Relaxed structures from a DFT study of a Si dangling bond (backed by three N) near the interface of Si3N4 on the polar faces of GaN

They can include metastable forms and reference structures, such as a clean host or a free molecule. Learned potentials proposed many of the starting structures, and made any amorphous part.

A reaction's end (Ga75H24N147Si50), relaxed in r2SCAN:
296
Lattice="11.4786 0 0 -0.4415 11.4701 0 -0.2932 -0.2245 23.9293" pbc="T T T"
H 7.273 10.266 0.015
N 10.16 1.233 0.429
N 0.037 6.627 0.549
N 9.17 4.412 0.683
N 1.691 0.427 0.845
N 6.991 1.959 0.796
N 3.831 2.699 0.842
N 0.75 3.563 0.831
N 6.129 4.969 0.775
N 2.177 8.851 0.848
N 10.549 9.63 0.796
N 4.308 11.082 0.779
N 3.049 5.764 0.889
N 8.347 7.357 1.004
N 5.282 8.106 0.991
N 7.434 10.398 1.003
Ga 8.735 2.496 1.244
Ga 9.243 10.972 1.315
Ga 6.538 0.261 1.438
Ga 0.403 1.673 1.352
Ga 5.69 3.16 1.414
Ga 10.943 4.874 1.419
Ga 4.755 6.271 1.408
Ga 1.785 7.024 1.382
Ga 10.171 7.843 1.397
Ga 0.848 10.18 1.393
Ga 3.378 0.889 1.464
Ga 2.575 4.073 1.472
Ga 7.838 5.554 1.482
Ga 3.92 9.347 1.527
Ga 7.023 8.622 1.597
N 0.357 1.739 3.333
N 8.798 2.503 3.265
N 10.967 4.832 3.34
N 10.122 7.848 3.347
N 9.225 10.938 3.299
N 6.538 0.191 3.397
N 3.478 0.943 3.411
N 5.654 3.255 3.372
N 2.568 3.995 3.413
N 7.873 5.545 3.398
N 4.814 6.311 3.395
N 1.695 7.089 3.364
N 3.908 9.367 3.441
N 0.818 10.122 3.367
N 7.015 8.614 3.495
Ga 1.683 0.45 3.99
Ga 10.094 1.237 3.99
Ga 7.014 1.991 3.957
Ga 3.901 2.73 4.032
Ga 0.801 3.505 4
Ga 9.211 4.263 3.987
Ga 6.098 5.025 4.028
Ga 3.028 5.801 3.986
Ga -0.043 6.595 4.034
Ga 8.36 7.33 4.033
Ga 2.121 8.861 4.035
Ga 10.537 9.652 3.99
Ga 7.463 10.431 4.018
Ga 5.232 8.077 4.064
Ga 4.35 11.158 4.067
N 7.01 1.985 5.93
N 9.217 4.271 5.937
N 10.531 9.649 5.947
N 1.689 0.456 5.963
N 10.095 1.223 5.955
N 3.903 2.741 5.982
N 0.809 3.507 5.955
N 6.116 5.029 5.969
N 3.022 5.802 5.952
N -0.063 6.578 5.976
N 8.348 7.341 5.971
N 5.229 8.093 5.999
N 2.129 8.874 5.981
N 7.457 10.416 5.968
N 4.346 11.161 6.008
Ga 6.563 0.209 6.605
Ga 3.447 0.965 6.625
Ga 0.381 1.73 6.626
Ga 8.764 2.49 6.587
Ga 5.675 3.24 6.594
Ga 2.577 4.021 6.601
Ga 10.981 4.784 6.597
Ga 7.886 5.549 6.568
Ga 4.785 6.297 6.602
Ga 1.716 7.082 6.6
Ga 10.107 7.877 6.608
Ga 7.006 8.624 6.58
Ga 3.897 9.37 6.615
Ga 0.811 10.152 6.628
Ga 9.219 10.913 6.616
N 8.76 2.495 8.539
N 5.668 3.235 8.544
N 10.994 4.788 8.547
N 7.882 5.564 8.504
N 4.79 6.287 8.549
N 1.719 7.087 8.54
N 6.999 8.627 8.523
N 6.549 0.194 8.565
N 3.445 0.966 8.579
N 0.39 1.726 8.599
N 2.578 4.017 8.559
N 10.112 7.905 8.556
N 3.893 9.356 8.554
N 0.819 10.15 8.598
N 9.216 10.91 8.574
Ga 9.206 4.299 9.129
Ga -0.052 6.599 9.14
Ga 8.336 7.353 9.121
Ga 5.236 8.082 9.139
Ga 10.088 1.227 9.197
Ga 6.995 1.979 9.189
Ga 3.899 2.749 9.216
Ga 0.834 3.512 9.243
Ga 6.13 5.016 9.156
Ga 3.015 5.798 9.198
Ga 2.136 8.859 9.223
Ga 7.445 10.396 9.188
Ga 4.319 11.141 9.175
Ga 1.708 0.443 9.287
Ga 10.547 9.68 9.287
N 8.346 7.376 11.035
N 10.064 1.243 11.136
N 9.199 4.34 11.052
N 6.143 4.984 11.106
N 3.006 5.8 11.142
N -0.058 6.634 11.058
N 5.247 8.047 11.075
N 4.277 11.094 11.111
N 6.995 1.96 11.156
N 3.897 2.756 11.17
N 0.828 3.526 11.239
N 2.147 8.832 11.179
N 7.431 10.394 11.155
N 1.72 0.429 11.271
N 10.556 9.743 11.318
Ga 6.477 0.154 11.709
Ga 8.774 2.564 11.696
Ga 10.961 4.867 11.652
Ga 7.872 5.622 11.713
Ga 4.798 6.251 11.699
Ga 10.093 7.897 11.728
Ga 6.999 8.587 11.699
Ga 3.933 9.282 11.748
Ga 5.67 3.218 11.772
Ga 1.677 7.049 11.812
Ga 3.493 0.965 11.862
Ga 0.35 1.711 11.854
Ga 2.604 4.051 11.917
Ga 9.127 11 11.867
Ga 0.93 10.103 12.008
H 3.784 1.127 13.445
H 0.201 1.517 13.39
N 6.098 -0.013 13.538
N 8.945 2.95 13.547
N 10.793 5.198 13.583
N 8.081 5.774 13.629
N 5.01 6.098 13.595
N 9.999 7.818 13.624
N 6.984 8.279 13.588
N 1.403 7.122 13.734
N 4.059 8.677 13.738
N 2.95 4.267 13.789
N 9.023 -0.009 13.927
N 5.578 3.132 13.857
H -0.016 4.532 14.001
N 1.567 9.81 13.952
H 6.549 3.379 14.083
Si 9.149 4.571 14.078
Si 8.402 7.417 14.142
H 4.265 9.614 14.12
Si 5.496 7.605 14.187
Si 4.555 4.642 14.345
Si -0.217 6.834 14.258
H 0.436 2.652 14.442
Si 2.383 8.331 14.473
H 9.32 10.963 14.477
Si 5.585 1.321 14.559
Si 6.955 11.172 14.608
Si 8.829 1.711 14.704
N 0.546 3.389 15.145
Si 0.892 10.592 15.243
N 7.247 1.369 15.266
Si 2.17 3.892 15.253
N 1.517 0.799 15.489
N 9.2 4.324 15.746
N 10.667 10.639 15.669
N 3.365 2.728 15.837
N 8.471 7.856 15.848
N 4.65 0.448 15.894
N 10.09 1.829 15.903
N 5.695 7.641 15.898
N 6.585 10.17 15.915
N -0.386 6.785 16.007
N 4.707 4.823 16.076
Si 10.608 3.452 16.168
N 2.801 8.036 16.16
Si -0.105 0.801 16.268
Si 3.016 1.166 16.266
H 9.045 5.116 16.357
N 1.948 5.246 16.376
Si 7.04 8.586 16.424
Si 9.809 7.583 16.889
Si 4.373 7.921 16.887
N 1.288 10.025 16.887
Si 5.268 10.859 16.908
Si 4.535 3.332 16.97
H 6.423 2.059 17.06
Si 0.501 5.742 17.139
Si 3.44 5.381 17.181
Si -0.364 10.197 17.29
N 4.247 9.568 17.521
N 11.073 4.201 17.608
Si 2.509 9.16 17.592
N 5.694 2.359 17.714
H 6.813 6.057 17.849
N 2.583 1.339 17.913
N 10.306 8.913 17.932
N -0.143 0.317 17.993
N 9.404 6.426 18.075
N 4.056 6.684 18.08
N 7.095 8.774 18.132
N 6.846 0.121 18.16
N 3.484 3.992 18.182
H 2.034 0.599 18.323
N 0.616 6.733 18.575
H 8.719 2.139 18.669
Si 7.938 5.999 18.797
Si 2.674 2.714 18.923
Si 7.375 10.367 18.859
Si 10.054 3.882 19.045
Si 5.904 1.274 19.147
N 9.635 2.204 19.105
N 8.352 4.434 19.349
N 2.106 8.838 19.326
Si 10.359 0.686 19.406
Si 10.579 6.498 19.355
N 8.98 10.673 19.482
Si 10.115 9.296 19.637
Si 6.517 8.135 19.686
Si 4.281 6.244 19.785
N 4.979 -0.083 19.945
Si 1.609 7.257 19.933
N 1.315 3.014 19.968
N 3.839 2.262 20.08
N 5.421 4.859 20.117
N 10.93 4.966 20.07
N 7.523 6.891 20.237
N 4.911 7.91 20.235
N 2.569 5.847 20.265
N 9.934 7.76 20.297
N 6.642 9.76 20.299
N 6.42 2.46 20.376
Si 7.089 4.053 20.429
N 2.139 0.305 20.501
Si 1.123 4.64 20.605
N -0.027 9.886 20.594
Si 1.719 10.049 20.578
Si 4.901 3.328 20.75
Si 3.772 0.715 20.788
Si 4.793 9.737 20.785
Si 1.123 1.582 21.05
N 10.979 0.941 21.125
H -0.387 10.693 21.118
Si 8.731 7.421 21.456
H 0.181 8.227 21.524
N 0.718 7.36 21.565
N 3.147 9.846 21.664
Si 7.289 10.145 21.884
H 5.081 6.925 22.044
N 8.34 0.342 22.109
N 7.288 4.383 22.179
N 8.335 8.871 22.249
N 0.773 4.823 22.317
H 7.53 0.894 22.411
N 4.499 3.545 22.406
N 9.538 6.051 22.367
N 5.545 10.131 22.391
N 4.052 0.895 22.47
Si 9.789 1.279 22.485
N 1.651 2.279 22.541
N 10.087 3.054 22.51
H 3.797 5.982 22.518
H 6.958 6.576 22.633
Si -0.162 6.237 22.653
N 4.784 6.178 22.652
H 6.896 7.311 22.721
Si 8.928 4.424 22.839
Si 0.363 3.349 23.039
Si 5.666 4.714 22.962
Si 4.055 10.793 22.956
Si 3.403 2.354 23.054
H 10.166 9.376 23.704
H 1.948 8.628 23.756
H 8.054 7.231 23.924
H 4.992 7.851 23.901

A reaction's end (Ga75H24N147Si50), relaxed in HSE06:
296
Lattice="11.4786 0 0 -0.4415 11.4701 0 -0.2932 -0.2245 23.9293" pbc="T T T"
H 7.311 10.246 0.023
N 10.184 1.226 0.449
N 0.049 6.621 0.521
N 9.211 4.391 0.679
N 7.014 1.949 0.817
N 3.857 2.7 0.838
N 0.796 3.569 0.821
N 6.17 4.937 0.792
N 3.091 5.774 0.84
N 2.187 8.851 0.843
N 10.558 9.627 0.792
N 4.322 11.071 0.769
N 1.704 0.423 0.856
N 8.328 7.343 0.938
N 5.3 8.075 0.926
N 7.446 10.384 1.012
Ga 8.761 2.488 1.254
Ga 10.158 7.83 1.348
Ga 9.255 10.967 1.324
Ga 6.552 0.249 1.438
Ga 0.427 1.681 1.353
Ga 5.706 3.141 1.431
Ga 10.976 4.866 1.406
Ga 4.79 6.241 1.422
Ga 1.799 7.018 1.356
Ga 0.855 10.178 1.402
Ga 3.394 0.889 1.451
Ga 2.609 4.079 1.457
Ga 7.882 5.545 1.47
Ga 3.936 9.334 1.508
Ga 7.038 8.605 1.591
N 0.373 1.739 3.333
N 8.813 2.497 3.272
N 10.985 4.825 3.33
N 1.712 7.078 3.34
N 10.126 7.838 3.313
N 9.238 10.932 3.303
N 6.55 0.182 3.396
N 3.492 0.939 3.403
N 5.668 3.246 3.383
N 2.59 4 3.398
N 7.896 5.54 3.388
N 4.834 6.306 3.383
N 3.925 9.356 3.421
N 0.83 10.115 3.37
N 7.025 8.603 3.485
Ga 1.698 0.446 3.986
Ga 10.111 1.232 3.993
Ga 7.03 1.981 3.961
Ga 3.913 2.725 4.031
Ga 0.821 3.506 3.994
Ga 9.232 4.258 3.985
Ga 6.121 5.017 4.024
Ga 3.041 5.799 3.986
Ga -0.034 6.592 4.014
Ga 8.374 7.323 4.028
Ga 2.136 8.852 4.024
Ga 10.545 9.639 3.981
Ga 7.474 10.423 4.016
Ga 5.246 8.074 4.064
Ga 4.361 11.152 4.06
N 7.018 1.979 5.932
N 0.821 3.506 5.949
N 9.227 4.268 5.935
N 3.033 5.8 5.947
N 10.538 9.641 5.939
N 1.698 0.452 5.959
N 10.105 1.218 5.956
N 3.91 2.737 5.979
N 6.125 5.026 5.963
N -0.054 6.576 5.959
N 8.356 7.337 5.965
N 5.237 8.088 5.994
N 2.139 8.867 5.969
N 7.464 10.41 5.965
N 4.353 11.154 6.002
Ga 6.569 0.203 6.605
Ga 3.455 0.96 6.625
Ga 0.391 1.727 6.623
Ga 8.773 2.486 6.586
Ga 5.682 3.237 6.593
Ga 2.586 4.018 6.603
Ga 10.992 4.783 6.591
Ga 7.894 5.545 6.567
Ga 4.794 6.293 6.605
Ga 1.723 7.079 6.597
Ga 10.115 7.871 6.605
Ga 7.014 8.619 6.58
Ga 3.903 9.365 6.614
Ga 0.819 10.146 6.62
Ga 9.226 10.906 6.613
N 8.762 2.493 8.537
N 5.669 3.234 8.543
N 10.998 4.787 8.541
N 7.882 5.561 8.502
N 4.791 6.284 8.549
N 1.722 7.083 8.537
N 6.998 8.624 8.521
N 6.551 0.192 8.564
N 3.45 0.964 8.579
N 0.394 1.725 8.594
N 2.582 4.016 8.559
N 10.113 7.9 8.552
N 3.895 9.352 8.551
N 0.821 10.144 8.589
N 9.218 10.905 8.571
Ga 9.209 4.297 9.125
Ga -0.05 6.596 9.14
Ga 8.336 7.351 9.12
Ga 5.235 8.078 9.145
Ga 10.091 1.224 9.193
Ga 6.994 1.978 9.189
Ga 3.9 2.749 9.223
Ga 0.839 3.511 9.243
Ga 6.129 5.013 9.161
Ga 3.017 5.796 9.208
Ga 2.137 8.855 9.224
Ga 7.446 10.394 9.191
Ga 4.321 11.136 9.179
Ga 1.71 0.438 9.282
Ga 10.55 9.677 9.285
N 9.197 4.339 11.046
N 8.337 7.378 11.032
N 10.062 1.24 11.132
N 6.137 4.983 11.111
N -0.061 6.632 11.057
N 5.239 8.043 11.079
N 4.275 11.087 11.113
N 6.988 1.965 11.154
N 3.893 2.758 11.178
N 0.829 3.527 11.236
N 3.003 5.801 11.153
N 2.143 8.829 11.18
N 7.425 10.393 11.159
N 1.715 0.423 11.26
N 10.552 9.741 11.313
Ga 10.958 4.864 11.649
Ga 6.472 0.159 11.712
Ga 8.772 2.562 11.69
Ga 7.869 5.621 11.708
Ga 4.796 6.248 11.718
Ga 10.085 7.895 11.723
Ga 6.989 8.584 11.706
Ga 0.352 1.71 11.846
Ga 5.662 3.219 11.786
Ga 1.67 7.05 11.822
Ga 3.927 9.277 11.756
Ga 3.486 0.96 11.862
Ga 2.601 4.054 11.939
Ga 9.124 10.999 11.864
Ga 0.927 10.101 12.01
H 3.728 1.114 13.445
H 0.214 1.524 13.39
N 6.096 0.024 13.542
N 8.942 2.947 13.537
N 10.786 5.194 13.578
N 8.076 5.771 13.62
N 5.007 6.094 13.614
N 9.978 7.814 13.614
N 6.962 8.27 13.592
N 1.381 7.129 13.743
N 4.045 8.671 13.749
N 2.928 4.294 13.819
N 9.016 -0.002 13.93
N 5.56 3.138 13.886
H -0.024 4.538 14.007
N 1.56 9.809 13.961
H 6.527 3.395 14.108
Si 9.143 4.569 14.066
Si 8.384 7.413 14.138
H 4.247 9.604 14.137
Si 5.479 7.602 14.21
Si -0.243 6.834 14.253
Si 4.529 4.657 14.386
H 0.456 2.669 14.464
Si 2.371 8.328 14.492
H 9.312 10.976 14.484
Si 5.6 1.345 14.582
Si 6.948 11.188 14.611
Si 8.833 1.717 14.703
N 0.546 3.406 15.167
N 7.255 1.379 15.279
Si 2.167 3.925 15.299
Si 0.893 10.597 15.253
N 1.527 0.803 15.513
N 9.18 4.313 15.729
N 10.668 10.657 15.664
N 3.357 2.745 15.85
N 8.45 7.869 15.833
N 4.653 0.469 15.894
N 10.096 1.832 15.896
N 5.678 7.646 15.922
N 6.565 10.176 15.904
N -0.435 6.771 15.992
N 4.665 4.85 16.118
Si 10.592 3.456 16.159
N 2.797 8.024 16.179
Si -0.096 0.811 16.272
Si 3.025 1.181 16.282
H 9.016 5.097 16.345
Si 7.025 8.599 16.421
N 1.927 5.245 16.456
Si 9.772 7.583 16.884
Si 4.367 7.899 16.942
N 1.269 10.013 16.887
Si 5.256 10.86 16.902
H 6.398 2.039 17.033
Si 4.52 3.346 16.985
Si 0.441 5.744 17.138
Si 3.417 5.395 17.29
Si -0.382 10.2 17.285
N 4.229 9.58 17.512
N 11.018 4.214 17.602
Si 2.499 9.152 17.583
N 5.685 2.352 17.696
N 2.616 1.335 17.939
H 6.711 6.068 17.855
N 10.259 8.928 17.915
N -0.142 0.324 17.991
N 6.849 0.128 18.147
N 9.31 6.435 18.062
N 7.116 8.804 18.127
N 3.503 3.966 18.222
N 4.035 6.707 18.176
H 2.06 0.592 18.332
N 0.462 6.793 18.524
H 8.715 2.105 18.669
Si 7.848 5.99 18.784
Si 2.647 2.716 18.948
Si 7.395 10.391 18.851
Si 10 3.886 19.023
Si 5.914 1.279 19.119
N 9.619 2.202 19.121
N 8.294 4.422 19.305
Si 10.47 6.505 19.341
N 2.078 8.814 19.313
Si 10.376 0.696 19.413
N 8.994 10.692 19.489
Si 10.101 9.3 19.622
Si 6.521 8.178 19.675
Si 1.494 7.232 19.837
N 4.975 -0.036 19.934
N 1.224 2.991 19.926
N 2.369 5.758 20.042
Si 4.202 6.356 20.017
N 10.85 4.977 20.051
N 3.724 2.331 20.207
N 5.409 4.931 20.235
N 7.463 6.878 20.243
N 4.912 8.057 20.163
N 6.342 2.483 20.335
N 9.864 7.779 20.305
N 6.678 9.806 20.296
Si 7.084 4.028 20.431
N 2.144 0.296 20.507
Si 1.045 4.634 20.532
N -0.029 9.877 20.576
Si 1.718 10.04 20.56
Si 3.768 0.744 20.8
Si 4.863 3.387 20.757
Si 4.814 9.782 20.753
Si 1.136 1.589 21.042
N 10.998 0.922 21.137
H -0.383 10.695 21.087
N 0.686 7.358 21.524
Si 8.667 7.376 21.461
H 0.165 8.235 21.502
N 3.15 9.858 21.656
N 3.747 6.698 21.913
H 3.17 7.54 21.928
Si 7.275 10.106 21.902
N 8.385 0.285 22.165
N 7.425 4.176 22.167
N 0.765 4.825 22.274
N 8.186 8.742 22.326
N 4.549 3.637 22.444
H 3.257 5.973 22.442
N 9.531 6.02 22.355
H 4.605 6.923 22.394
N 5.542 10.149 22.379
H 7.591 0.819 22.533
N 4.087 0.92 22.476
Si 9.83 1.247 22.504
N 1.699 2.301 22.522
N 10.163 3.017 22.527
H 5.879 6.05 22.649
Si -0.18 6.226 22.613
Si 9.009 4.365 22.827
Si 4.063 10.809 22.943
Si 3.446 2.39 23.042
Si 0.408 3.351 23.026
Si 5.902 4.616 22.974
H 10.199 9.393 23.702
H 1.934 8.661 23.754
H 7.976 7.272 23.859
H 5.088 7.986 23.85

A reaction's end (Ga75H24N147Si50), relaxed in HSE06:
296
Lattice="11.4786 0 0 -0.4415 11.4701 0 -0.2932 -0.2245 23.9293" pbc="T T T"
H 7.242 10.325 0.015
N 10.154 1.246 0.433
N 0.025 6.639 0.533
N 9.153 4.428 0.666
N 6.09 5.061 0.664
N 6.979 1.996 0.806
N 3.824 2.726 0.816
N 0.74 3.577 0.821
N 3.048 5.8 0.847
N 10.54 9.651 0.8
N 4.304 11.096 0.776
N 1.685 0.447 0.866
N 2.164 8.875 0.851
N 8.339 7.392 0.978
N 5.259 8.125 0.962
N 7.417 10.427 1.003
Ga 8.73 2.516 1.237
Ga 9.231 10.989 1.318
Ga 6.524 0.295 1.442
Ga 0.395 1.693 1.356
Ga 5.676 3.214 1.364
Ga 2.566 4.1 1.441
Ga 10.93 4.89 1.4
Ga 7.819 5.59 1.429
Ga 4.734 6.298 1.43
Ga 1.769 7.045 1.366
Ga 10.163 7.86 1.387
Ga 0.836 10.201 1.403
Ga 3.376 0.914 1.455
Ga 3.9 9.373 1.536
Ga 7.014 8.648 1.589
N 0.349 1.757 3.334
N 8.792 2.521 3.258
N 5.645 3.293 3.335
N 10.956 4.849 3.324
N 10.114 7.863 3.339
N 9.216 10.954 3.3
N 6.528 0.214 3.397
N 3.474 0.967 3.403
N 2.561 4.022 3.387
N 7.858 5.566 3.356
N 4.805 6.337 3.386
N 1.688 7.103 3.35
N 3.899 9.387 3.443
N 0.81 10.139 3.374
N 7.004 8.634 3.485
Ga 7.003 2.021 3.939
Ga 1.679 0.469 3.986
Ga 10.085 1.255 3.99
Ga 3.896 2.757 4.013
Ga 0.794 3.526 3.988
Ga 9.199 4.285 3.968
Ga 6.095 5.048 4.018
Ga 3.016 5.82 3.986
Ga -0.053 6.609 4.025
Ga 8.35 7.346 4.02
Ga 2.111 8.875 4.036
Ga 10.527 9.667 3.991
Ga 7.453 10.452 4.017
Ga 5.226 8.103 4.068
Ga 4.342 11.182 4.068
N 7 2.002 5.916
N 0.805 3.523 5.945
N 9.209 4.288 5.922
N 3.018 5.815 5.946
N 10.524 9.66 5.946
N 1.685 0.469 5.96
N 10.088 1.236 5.953
N 3.898 2.757 5.965
N 6.11 5.045 5.956
N -0.067 6.59 5.967
N 8.34 7.352 5.96
N 5.223 8.106 5.998
N 2.124 8.883 5.98
N 7.45 10.428 5.965
N 4.34 11.173 6.006
Ga 6.557 0.225 6.602
Ga 3.442 0.98 6.622
Ga 0.376 1.744 6.62
Ga 8.756 2.505 6.578
Ga 5.668 3.255 6.588
Ga 2.573 4.033 6.598
Ga 10.974 4.796 6.589
Ga 7.88 5.562 6.565
Ga 4.78 6.309 6.604
Ga 1.709 7.093 6.602
Ga 10.1 7.887 6.605
Ga 7.002 8.636 6.581
Ga 3.891 9.382 6.618
Ga 0.805 10.163 6.627
Ga 9.212 10.924 6.616
N 8.755 2.503 8.531
N 5.664 3.243 8.539
N 10.989 4.794 8.54
N 7.877 5.57 8.501
N 4.786 6.293 8.548
N 1.716 7.091 8.541
N 6.994 8.632 8.524
N 6.546 0.202 8.562
N 3.444 0.973 8.576
N 0.387 1.734 8.592
N 2.576 4.024 8.555
N 10.107 7.908 8.554
N 3.891 9.361 8.555
N 0.815 10.153 8.595
N 9.212 10.914 8.574
Ga 9.203 4.304 9.127
Ga -0.056 6.604 9.141
Ga 8.332 7.359 9.125
Ga 5.232 8.086 9.148
Ga 10.083 1.234 9.192
Ga 6.99 1.986 9.187
Ga 3.896 2.756 9.219
Ga 0.833 3.519 9.24
Ga 6.125 5.021 9.161
Ga 3.013 5.803 9.206
Ga 2.133 8.863 9.226
Ga 7.44 10.402 9.193
Ga 4.317 11.146 9.179
Ga 1.704 0.447 9.283
Ga 10.544 9.684 9.288
N 9.2 4.338 11.049
N 8.342 7.375 11.039
N 10.062 1.242 11.13
N 6.141 4.982 11.111
N -0.059 6.632 11.06
N 5.245 8.043 11.084
N 4.278 11.089 11.114
N 6.991 1.963 11.153
N 3.896 2.757 11.173
N 0.832 3.529 11.234
N 3.008 5.801 11.151
N 2.147 8.829 11.182
N 7.428 10.392 11.161
N 1.716 0.424 11.261
N 10.553 9.74 11.32
Ga 6.475 0.158 11.715
Ga 8.773 2.562 11.694
Ga 10.962 4.864 11.651
Ga 7.873 5.619 11.716
Ga 4.8 6.246 11.719
Ga 10.091 7.893 11.734
Ga 6.996 8.582 11.714
Ga 0.352 1.712 11.844
Ga 5.666 3.216 11.782
Ga 1.675 7.049 11.822
Ga 3.932 9.277 11.759
Ga 3.488 0.96 11.862
Ga 2.608 4.052 11.934
Ga 9.127 11 11.865
Ga 0.932 10.099 12.011
H 3.733 1.106 13.443
H 0.209 1.524 13.386
N 6.111 0.011 13.547
N 8.947 2.939 13.545
N 10.801 5.182 13.584
N 8.09 5.758 13.629
N 5.022 6.081 13.613
N 9.996 7.8 13.628
N 6.981 8.258 13.601
N 1.401 7.112 13.744
N 2.955 4.272 13.81
N 4.061 8.658 13.753
N 9.029 -0.012 13.932
N 5.581 3.12 13.879
H -0.01 4.522 14.006
N 1.576 9.789 13.96
H 6.551 3.373 14.095
Si 9.16 4.558 14.077
Si 8.402 7.398 14.149
H 4.262 9.589 14.144
Si 5.494 7.588 14.212
Si -0.219 6.819 14.262
Si 4.556 4.635 14.38
H 0.475 2.653 14.463
Si 2.39 8.31 14.497
H 9.325 10.963 14.481
Si 5.615 1.329 14.59
Si 6.963 11.171 14.617
Si 8.846 1.705 14.709
N 0.57 3.392 15.162
Si 0.907 10.577 15.248
N 7.27 1.362 15.287
Si 2.192 3.906 15.287
N 1.532 0.785 15.489
N 9.213 4.306 15.741
N 10.682 10.632 15.665
N 3.38 2.723 15.841
N 4.663 0.446 15.895
N 10.116 1.822 15.894
N 5.692 7.624 15.923
N 8.471 7.839 15.852
N 6.586 10.154 15.909
N -0.39 6.762 16.007
N 4.702 4.819 16.112
Si 10.625 3.445 16.166
N 2.814 8.005 16.188
Si -0.085 0.789 16.266
Si 3.029 1.16 16.265
H 9.051 5.09 16.357
N 1.968 5.238 16.426
Si 7.038 8.572 16.426
Si 9.807 7.562 16.891
N 1.294 10.005 16.887
Si 5.269 10.837 16.905
Si 4.534 3.321 16.989
Si 4.385 7.875 16.952
H 6.42 2.033 17.072
Si 0.501 5.731 17.145
Si 3.456 5.381 17.265
Si -0.358 10.181 17.284
N 4.249 9.554 17.522
N 11.072 4.196 17.608
Si 2.518 9.139 17.591
N 5.687 2.328 17.72
N 2.574 1.32 17.904
H 6.804 6.044 17.853
N 10.304 8.9 17.922
N -0.135 0.299 17.989
N 9.397 6.41 18.081
N 7.102 8.766 18.135
N 6.837 0.098 18.154
N 3.491 3.957 18.207
N 4.074 6.671 18.182
H 2.014 0.582 18.298
N 0.597 6.735 18.567
H 8.729 2.129 18.69
Si 7.928 5.981 18.8
Si 2.681 2.681 18.928
Si 7.378 10.358 18.855
Si 10.062 3.875 19.038
Si 5.891 1.238 19.142
N 9.654 2.195 19.101
N 8.363 4.414 19.338
N 2.107 8.821 19.328
Si 10.37 0.674 19.401
Si 10.573 6.487 19.356
N 8.987 10.665 19.474
Si 10.115 9.286 19.621
Si 6.515 8.136 19.686
Si 1.607 7.232 19.907
N 4.981 -0.126 19.95
N 1.332 2.997 19.979
Si 4.316 6.22 20.03
N 3.868 2.198 20.052
N 5.47 4.773 20.075
N 10.937 4.955 20.066
N 2.527 5.807 20.249
N 7.502 6.872 20.244
N 9.919 7.755 20.291
N 4.921 7.953 20.253
N 6.661 9.761 20.301
N 6.452 2.398 20.375
Si 7.096 4.009 20.398
N 2.132 0.285 20.501
Si 1.131 4.634 20.6
N -0.03 9.872 20.585
Si 1.716 10.027 20.572
Si 4.934 3.26 20.715
Si 3.77 0.666 20.787
Si 4.8 9.719 20.786
Si 1.126 1.57 21.048
N 10.982 0.929 21.13
H -0.387 10.682 21.101
Si 8.72 7.395 21.44
N 0.704 7.345 21.541
H 0.166 8.21 21.493
N 3.146 9.847 21.669
Si 7.292 10.121 21.884
N 8.357 0.307 22.124
N 7.284 4.384 22.145
N 4.607 6.073 22.197
N 0.762 4.814 22.315
H 4.869 7.033 22.346
N 8.295 8.814 22.269
H 7.538 0.874 22.358
N 4.5 3.518 22.361
N 9.529 6.038 22.353
N 5.547 10.117 22.399
N 4.044 0.887 22.466
Si 9.792 1.269 22.486
N 1.642 2.272 22.541
N 10.073 3.044 22.508
H 3.693 5.917 22.632
Si -0.173 6.228 22.629
H 6.747 7.538 22.707
Si 8.916 4.422 22.821
Si 5.651 4.719 22.842
Si 3.392 2.349 23.029
Si 0.347 3.343 23.028
H 6.532 6.883 22.996
Si 4.054 10.791 22.95
H 10.169 9.397 23.71
H 1.934 8.666 23.761
H 8.051 7.312 23.902
H 5.007 8.027 23.885
